Relaxed structures: P63/mmc Nb2AlC(0001) on Fm-3m GeTe(111)

7 cells of Nb2AlC(0001) on 4 of GeTe(111), with [41-50] along [01-1]; the film is strained by +2.6% and +2.6% in the plane and −2.3% along its normal. The learned potential PET-MAD placed the film on the substrate, for up to three pairs of terminations. DFT then relaxed up to 6 Å on each side of the interface, with the rest of the substrate held and the rest of the film rigid, and the same atoms of each slab alone.

The interface (14 Al, 14 C, 28 Ge, 28 Nb and 28 Te atoms), relaxed in r2SCAN+rVV10:
112
Lattice="4.2036 7.2808 0 -8.4071 0 0 0 0 50.4" pbc="T T F"
Ge -2.088 6.057 6.973
Ge 2.116 6.057 6.973
Te -4.189 4.823 8.344
Te 0.015 4.823 8.344
Te -6.301 1.146 8.363
Te -2.098 1.146 8.363
Ge -4.196 0.042 9.898
Ge 0.008 0.042 9.898
Ge -2.097 3.708 10.416
Ge 2.106 3.708 10.416
Te -4.2 2.41 11.88
Te 0.004 2.41 11.88
Te -2.101 6.015 11.966
Te 2.103 6.015 11.966
Ge -6.305 1.214 13.648
Ge -2.102 1.214 13.648
Ge -4.204 4.854 13.648
Ge 0 4.854 13.648
Te -4.204 0 15.364
Te 0 0 15.364
Te -2.102 3.64 15.364
Te 2.102 3.64 15.364
Ge -4.204 2.427 17.08
Ge 0 2.427 17.08
Ge -2.102 6.067 17.08
Ge 2.102 6.067 17.08
Te -6.305 1.214 18.796
Te -2.102 1.214 18.796
Te -4.204 4.854 18.796
Te 0 4.854 18.796
Ge -4.204 0 20.512
Ge 0 0 20.512
Ge -2.102 3.64 20.512
Ge 2.102 3.64 20.512
Te -4.204 2.427 22.228
Te 0 2.427 22.228
Te -2.102 6.067 22.228
Te 2.102 6.067 22.228
Ge -6.305 1.214 23.944
Ge -2.102 1.214 23.944
Ge -4.204 4.854 23.944
Ge 0 4.854 23.944
Te -1.915 3.567 25.615
Te -0.028 7.228 25.622
Te -0.051 0.025 25.694
Te 2.071 3.598 25.818
Ge 1.984 6.162 27.063
Ge -0.05 2.379 27.219
Ge -4.462 2.845 27.772
Ge -2.989 4.955 27.814
Te -2.743 1.178 29.843
Te 0.523 4.865 29.848
Te -6.029 0.25 29.88
Te -4.742 6.19 29.949
Ge -5.34 3.129 30.076
Ge -2.292 4.143 30.074
Nb 0.09 6.943 31.937
Nb -1.117 0.704 32.094
Nb -6.536 1.745 32.139
Nb -3.499 2.771 32.089
Nb 2.434 4.817 32.053
Nb -2.943 5.937 32.064
Nb -0.549 3.803 32.151
C -4.751 1.378 33.24
C -1.123 5.548 33.245
C 1.884 6.606 33.229
C -7.731 0.351 33.3
C -1.735 2.433 33.315
C 1.272 3.465 33.308
C -4.127 4.505 33.262
Nb 0.686 5.226 34.449
Nb -2.946 1.028 34.454
Nb 0.064 2.071 34.501
Nb -5.327 3.121 34.477
Nb -2.337 4.17 34.48
Nb -4.731 6.242 34.467
Nb -1.704 7.268 34.464
Al -1.127 0.693 36.677
Al -6.531 1.733 36.677
Al -3.529 2.773 36.677
Al -0.526 3.813 36.677
Al 2.476 4.853 36.677
Al -2.928 5.893 36.677
Al 0.074 6.934 36.677
Nb -5.932 0.001 38.864
Nb -2.93 1.041 38.864
Nb 0.073 2.081 38.864
Nb -5.332 3.122 38.864
Nb -2.329 4.162 38.864
Nb 0.674 5.202 38.864
Nb -4.731 6.242 38.864
C -7.734 0.347 40.073
C -4.732 1.387 40.073
C -1.729 2.427 40.073
C 1.273 3.467 40.073
C -4.131 4.507 40.073
C -1.129 5.547 40.073
C 1.874 6.588 40.073
Nb -1.128 0.693 41.281
Nb -6.532 1.733 41.281
Nb -3.53 2.773 41.281
Nb -0.527 3.813 41.281
Nb 2.475 4.853 41.281
Nb -2.929 5.894 41.281
Nb 0.073 6.934 41.281
Al -5.929 0.009 43.451
Al -2.927 1.049 43.451
Al 0.076 2.09 43.451
Al -5.329 3.13 43.451
Al -2.326 4.17 43.451
Al 0.677 5.21 43.451
Al -4.728 6.25 43.451

The strained slab of P63/mmc Nb2AlC(0001) alone (14 Al, 14 C and 28 Nb atoms), relaxed in r2SCAN+rVV10:
56
Lattice="4.2036 7.2808 0 -8.4071 0 0 0 0 25.6" pbc="T T F"
Nb -1.123 0.671 7.108
Nb -6.528 1.711 7.108
Nb -3.526 2.751 7.108
Nb -0.523 3.791 7.108
Nb 2.48 4.832 7.108
Nb -2.925 5.872 7.108
Nb 0.078 6.912 7.108
C -7.719 0.332 8.227
C -4.716 1.373 8.227
C -1.713 2.413 8.227
C 1.289 3.453 8.227
C -4.115 4.493 8.227
C -1.113 5.533 8.227
C 1.89 6.573 8.227
Nb -2.904 1.034 9.461
Nb 0.099 2.074 9.461
Nb -5.306 3.114 9.461
Nb -2.303 4.154 9.461
Nb 0.699 5.195 9.461
Nb -4.705 6.235 9.461
Nb -1.703 7.275 9.461
Al -1.108 0.68 11.68
Al -6.513 1.72 11.68
Al -3.51 2.76 11.68
Al -0.508 3.8 11.68
Al 2.495 4.84 11.68
Al -2.91 5.88 11.68
Al 0.093 6.92 11.68
Nb -2.911 1.028 13.867
Nb 0.092 2.068 13.867
Nb -5.313 3.108 13.867
Nb -2.31 4.149 13.867
Nb 0.692 5.189 13.867
Nb -4.712 6.229 13.867
Nb -1.71 7.269 13.867
C -7.715 0.334 15.075
C -4.713 1.374 15.075
C -1.71 2.414 15.075
C 1.292 3.454 15.075
C -4.112 4.494 15.075
C -1.11 5.534 15.075
C 1.893 6.574 15.075
Nb -1.109 0.68 16.284
Nb -6.513 1.72 16.284
Nb -3.511 2.76 16.284
Nb -0.508 3.8 16.284
Nb 2.494 4.84 16.284
Nb -2.91 5.88 16.284
Nb 0.092 6.92 16.284
Al -2.908 1.036 18.453
Al 0.095 2.076 18.453
Al -5.31 3.117 18.453
Al -2.307 4.157 18.453
Al 0.695 5.197 18.453
Al -4.709 6.237 18.453
Al -1.707 7.277 18.453
